Relaxed structures from a DFT study of N on O's site in HfZrO4 (Pc); polar orthorhombic phase, Hf and Zr in alternate (001) planes, at a 3-fold site of O

They can include metastable forms, forms that only their symmetry keeps from distorting, and reference structures, such as a clean host or a free molecule. Many lattices were held, and may come from another functional. Learned potentials proposed many of the starting structures, and made any amorphous part.

A supercell with the defect (16 Hf, 1 N, 63 O and 16 Zr atoms, charge +1), relaxed in r2SCAN:
96
Lattice="10.5309 0 -0.0159 -0.0154 5.0511 10.1562 5.2654 -10.1022 -0.008" pbc="T T T"
Hf 5.43 -8.936 -0.001
Hf 10.706 -8.928 -0.017
Hf 8.084 -6.223 -0.002
Hf 10.701 -3.873 0.019
O 6.687 -5.244 1.25
O 4.07 -4.876 1.236
O 6.687 -0.178 1.242
O 9.317 0.183 1.249
O 11.961 -5.273 1.252
O 9.329 -4.862 1.276
O 1.423 -0.199 1.267
O 4.046 0.193 1.256
O 3.36 -2.177 1.705
O 5.958 -7.968 1.824
O 11.208 -7.928 1.8
O 8.6 -7.208 1.822
O 13.857 -7.239 1.766
O 5.966 -2.875 1.772
O 11.274 -2.89 1.849
O 8.6 -2.176 1.804
Zr 13.108 -3.905 2.423
Zr 5.107 -6.264 2.524
Zr 7.718 -3.869 2.518
Zr 5.069 -1.192 2.509
Zr 10.379 -1.192 2.513
Zr 2.473 1.187 2.523
Zr 7.734 1.176 2.515
Zr 10.393 -6.217 2.552
O 6.495 -5.278 3.807
O 3.869 -4.972 3.772
O 11.759 -5.035 3.815
O 9.07 -4.86 3.83
O 6.47 -0.206 3.813
O 9.114 0.17 3.812
O 3.891 0.262 3.82
O 1.237 -0.225 3.855
O 12.419 -7.862 4.299
O 2.737 -2.751 4.261
O 7.075 -2.822 4.335
N 4.231 -2.362 4.301
O 9.873 -2.221 4.344
O 15.065 -7.27 4.352
O 9.836 -7.181 4.393
O 1.918 2.15 4.384
Hf 8.041 -6.258 5.072
Hf 13.328 -6.214 5.063
Hf 5.444 -3.958 5.073
Hf 10.565 -3.952 5.133
Hf 8.069 -1.176 5.065
Hf 5.467 1.198 5.057
Hf 10.682 1.175 5.079
Hf 2.815 -0.934 5.177
O 6.67 -5.254 6.346
O 11.916 -5.235 6.318
O 14.55 -4.846 6.314
O 6.7 -0.186 6.319
O 9.314 0.175 6.339
O 9.276 -4.88 6.352
O 11.925 -0.117 6.396
O 4.081 0.246 6.354
O 11.262 -2.827 6.753
O 8.601 -2.198 6.849
O 5.935 -2.888 6.872
O 0.663 2.193 6.904
O 5.965 2.165 6.877
O 3.302 2.897 6.906
O 8.572 2.892 6.872
O 3.285 -2.081 6.978
Zr 10.376 -6.258 7.619
Zr 15.611 -6.23 7.609
Zr 7.704 -3.858 7.629
Zr 12.995 -3.84 7.585
Zr 5.104 -1.191 7.624
Zr 10.368 -1.175 7.621
Zr 7.74 1.182 7.612
Zr 2.456 1.237 7.687
O 6.469 -5.231 8.894
O 11.744 -5.225 8.871
O 14.366 -4.85 8.876
O 9.118 -4.847 8.882
O 6.492 -0.187 8.885
O 11.73 -0.174 8.912
O 3.849 0.193 8.899
O 9.115 0.193 8.901
O 7.159 -2.855 9.445
O 12.402 -2.85 9.397
O 9.787 -2.196 9.41
O 7.161 2.201 9.421
O 4.525 2.853 9.403
O 9.796 2.866 9.447
O 4.543 -2.188 9.453
O 1.883 2.201 9.472
Hf 13.323 -1.189 10.112
Hf 5.439 1.177 10.128
Hf 2.796 3.904 10.134
Hf 8.055 3.887 10.142

A supercell with the defect (16 Hf, 1 N, 63 O and 16 Zr atoms, charge +1), relaxed in HSE06:
96
Lattice="10.5309 0 -0.0159 -0.0154 5.0511 10.1562 5.2654 -10.1022 -0.008" pbc="T T T"
Hf 5.428 -8.93 0.01
Hf 10.703 -8.924 -0.007
Hf 8.081 -6.227 0.009
Hf 10.697 -3.866 0.029
Hf 8.07 -1.169 -0.006
O 4.079 -4.886 1.246
O 6.702 -0.162 1.245
O 11.971 -5.263 1.256
O 6.699 -5.23 1.258
O 9.34 -4.871 1.285
O 1.435 -0.186 1.278
O 4.059 0.18 1.266
O 9.33 0.17 1.256
O 3.381 -2.197 1.688
O 5.971 -7.948 1.81
O 11.221 -7.911 1.786
O 13.869 -7.255 1.753
O 8.612 -7.223 1.809
O 5.982 -2.856 1.758
O 11.29 -2.872 1.834
O 8.615 -2.193 1.79
Zr 13.11 -3.908 2.424
Zr 5.101 -6.267 2.539
Zr 7.716 -3.864 2.528
Zr 5.071 -1.196 2.52
Zr 10.377 -1.194 2.524
Zr 2.471 1.192 2.534
Zr 7.731 1.179 2.524
Zr 10.39 -6.218 2.56
O 6.474 -5.26 3.812
O 3.846 -4.984 3.774
O 11.737 -5.012 3.813
O 9.053 -4.872 3.836
O 6.459 -0.189 3.813
O 9.101 0.157 3.814
O 3.877 0.256 3.826
O 1.227 -0.218 3.864
O 2.768 -2.726 4.227
O 12.407 -7.848 4.283
O 15.056 -7.283 4.337
O 7.07 -2.809 4.32
N 4.229 -2.368 4.277
O 9.867 -2.234 4.326
O 9.825 -7.19 4.377
O 1.905 2.165 4.364
Hf 8.034 -6.262 5.082
Hf 13.327 -6.221 5.075
Hf 10.552 -3.951 5.145
Hf 5.441 -3.942 5.086
Hf 8.068 -1.179 5.076
Hf 5.465 1.204 5.064
Hf 10.683 1.179 5.091
Hf 2.822 -0.94 5.191
O 11.922 -5.224 6.322
O 14.559 -4.857 6.32
O 6.715 -0.173 6.325
O 9.329 0.162 6.348
O 6.679 -5.24 6.354
O 9.281 -4.895 6.364
O 11.943 -0.102 6.406
O 4.098 0.228 6.36
O 11.274 -2.811 6.737
O 8.614 -2.217 6.835
O 5.949 -2.872 6.862
O 0.675 2.212 6.89
O 5.976 2.181 6.864
O 3.313 2.877 6.889
O 8.585 2.875 6.86
O 3.302 -2.103 6.96
Zr 10.37 -6.266 7.629
Zr 15.609 -6.23 7.618
Zr 7.703 -3.856 7.639
Zr 12.987 -3.84 7.591
Zr 5.099 -1.196 7.637
Zr 10.368 -1.178 7.632
Zr 7.736 1.184 7.622
Zr 2.451 1.244 7.7
O 6.453 -5.218 8.899
O 11.725 -5.213 8.872
O 9.1 -4.861 8.889
O 14.348 -4.862 8.877
O 6.473 -0.173 8.889
O 11.712 -0.159 8.916
O 3.83 0.178 8.903
O 9.097 0.179 8.904
O 7.148 -2.842 9.429
O 12.389 -2.837 9.375
O 4.531 -2.201 9.439
O 9.777 -2.207 9.395
O 7.149 2.214 9.404
O 4.511 2.837 9.382
O 9.786 2.855 9.43
O 1.871 2.215 9.458
Hf 13.319 -1.197 10.121
Hf 5.436 1.182 10.14
Hf 2.794 3.9 10.149

A supercell with the defect (16 Hf, 1 N, 63 O and 16 Zr atoms, charge +1), relaxed in PBEsol:
96
Lattice="10.5309 0 -0.0159 -0.0154 5.0511 10.1562 5.2654 -10.1022 -0.008" pbc="T T T"
Hf 5.43 -8.936 -0.001
Hf 10.706 -8.93 -0.016
Hf 8.084 -6.224 -0.002
Hf 10.7 -3.872 0.02
O 4.07 -4.877 1.242
O 6.689 -0.175 1.248
O 11.959 -5.274 1.259
O 6.685 -5.243 1.257
O 9.327 -4.863 1.284
O 1.423 -0.198 1.275
O 4.046 0.19 1.264
O 9.318 0.181 1.258
O 3.365 -2.181 1.702
O 5.963 -7.962 1.82
O 11.213 -7.924 1.798
O 8.605 -7.212 1.82
O 13.863 -7.243 1.762
O 5.971 -2.87 1.766
O 11.279 -2.885 1.845
O 8.606 -2.181 1.801
Zr 13.108 -3.908 2.419
Zr 5.104 -6.262 2.524
Zr 7.713 -3.869 2.516
Zr 5.065 -1.194 2.513
Zr 10.377 -1.191 2.513
Zr 2.47 1.186 2.523
Zr 7.732 1.175 2.514
Zr 10.39 -6.216 2.551
O 6.492 -5.279 3.809
O 3.865 -4.968 3.775
O 11.757 -5.029 3.819
O 9.064 -4.86 3.834
O 6.47 -0.205 3.817
O 9.112 0.172 3.816
O 3.89 0.264 3.823
O 1.233 -0.225 3.859
O 2.753 -2.74 4.241
O 12.419 -7.862 4.292
O 15.065 -7.266 4.346
O 7.071 -2.821 4.327
N 4.223 -2.368 4.285
O 9.87 -2.22 4.34
O 9.836 -7.178 4.388
O 1.918 2.146 4.378
Hf 8.039 -6.26 5.072
Hf 13.327 -6.213 5.062
Hf 5.445 -3.953 5.071
Hf 10.558 -3.953 5.137
Hf 8.071 -1.176 5.065
Hf 5.469 1.198 5.056
Hf 10.681 1.177 5.079
Hf 2.816 -0.93 5.18
O 11.913 -5.233 6.326
O 14.548 -4.845 6.32
O 6.7 -0.185 6.326
O 9.314 0.174 6.348
O 6.668 -5.254 6.354
O 9.271 -4.885 6.361
O 11.924 -0.116 6.407
O 4.083 0.246 6.363
O 11.263 -2.825 6.753
O 8.605 -2.204 6.847
O 5.94 -2.883 6.866
O 0.668 2.199 6.899
O 5.969 2.17 6.874
O 3.306 2.892 6.903
O 8.576 2.888 6.867
O 3.29 -2.088 6.969
Zr 10.372 -6.258 7.618
Zr 15.606 -6.228 7.606
Zr 7.698 -3.86 7.628
Zr 12.991 -3.842 7.585
Zr 5.101 -1.19 7.621
Zr 10.366 -1.175 7.622
Zr 7.737 1.18 7.611
Zr 2.452 1.238 7.689
O 6.466 -5.232 8.898
O 11.741 -5.227 8.874
O 14.362 -4.85 8.879
O 9.116 -4.846 8.885
O 6.489 -0.188 8.888
O 11.727 -0.174 8.917
O 3.847 0.192 8.902
O 9.111 0.193 8.905
O 7.158 -2.858 9.439
O 12.401 -2.852 9.39
O 4.542 -2.188 9.444
O 9.788 -2.194 9.406
O 7.161 2.199 9.414
O 4.523 2.854 9.396
O 9.796 2.867 9.438
O 1.884 2.199 9.469
Hf 13.323 -1.19 10.11
Hf 5.44 1.177 10.126
Hf 2.797 3.905 10.134
Hf 8.056 3.886 10.142

A supercell with the defect (16 Hf, 1 N, 63 O and 16 Zr atoms, charge +1), relaxed in RPBE:
96
Lattice="10.5309 0 -0.0159 -0.0154 5.0511 10.1562 5.2654 -10.1022 -0.008" pbc="T T T"
Hf 8.086 -6.223 -0.011
Hf 10.702 -3.875 0.009
O 6.672 -5.259 1.245
O 4.058 -4.867 1.229
O 6.67 -0.195 1.242
O 9.302 0.194 1.246
O 11.948 -5.285 1.251
O 9.315 -4.851 1.272
O 1.409 -0.214 1.26
O 4.031 0.204 1.252
O 3.343 -2.165 1.721
O 5.947 -7.983 1.845
O 11.197 -7.94 1.823
O 8.589 -7.196 1.844
O 13.847 -7.231 1.785
O 5.951 -2.891 1.794
O 8.588 -2.166 1.825
O 11.261 -2.904 1.869
Zr 13.102 -3.905 2.415
Zr 5.104 -6.261 2.509
Zr 10.39 -6.212 2.544
Zr 7.715 -3.875 2.505
Zr 5.061 -1.193 2.5
Zr 10.376 -1.19 2.501
Zr 2.47 1.183 2.511
Zr 7.729 1.169 2.504
O 6.508 -5.297 3.794
O 11.775 -5.051 3.81
O 3.882 -4.958 3.759
O 9.082 -4.843 3.818
O 1.244 -0.235 3.836
O 6.476 -0.23 3.808
O 9.123 0.185 3.802
O 3.904 0.273 3.807
O 12.444 -7.89 4.315
O 2.725 -2.774 4.283
O 7.091 -2.842 4.347
N 4.222 -2.355 4.312
O 9.861 -7.158 4.41
O 15.087 -7.244 4.369
O 9.894 -2.196 4.362
O 1.943 2.123 4.405
Hf 5.471 1.195 5.048
Hf 8.045 -6.257 5.063
Hf 13.329 -6.212 5.053
Hf 5.444 -3.96 5.058
Hf 10.575 -3.947 5.122
Hf 8.072 -1.177 5.054
Hf 10.679 1.174 5.067
Hf 2.81 -0.927 5.161
O 6.658 -5.266 6.341
O 11.908 -5.243 6.316
O 9.265 -4.864 6.345
O 14.539 -4.834 6.311
O 6.683 -0.199 6.316
O 9.296 0.19 6.336
O 11.904 -0.133 6.391
O 4.065 0.264 6.352
O 11.252 -2.838 6.778
O 5.924 -2.896 6.884
O 8.589 -2.183 6.871
O 0.652 2.18 6.924
O 5.955 2.154 6.897
O 3.291 2.913 6.93
O 8.56 2.904 6.892
O 3.273 -2.068 6.998
Zr 10.375 -6.252 7.606
Zr 15.609 -6.226 7.597
Zr 7.701 -3.86 7.617
Zr 12.996 -3.841 7.577
Zr 5.101 -1.186 7.61
Zr 10.362 -1.17 7.612
Zr 7.737 1.177 7.601
Zr 2.451 1.232 7.672
O 6.481 -5.246 8.882
O 11.758 -5.241 8.862
O 9.131 -4.829 8.869
O 14.379 -4.835 8.867
O 6.504 -0.205 8.875
O 11.743 -0.19 8.903
O 3.862 0.211 8.887
O 9.127 0.209 8.892
O 12.426 -2.876 9.418
O 9.809 -2.175 9.426
O 7.185 2.176 9.439
O 4.55 2.88 9.421
O 7.18 -2.88 9.461
O 4.566 -2.167 9.467
O 1.906 2.177 9.486
O 9.818 2.889 9.463
Hf 5.416 -3.889 10.145
Hf 10.692 -3.881 10.131
Hf 13.326 -1.187 10.101
Hf 5.441 1.174 10.117
Hf 2.799 3.906 10.119
Hf 8.056 3.888 10.132
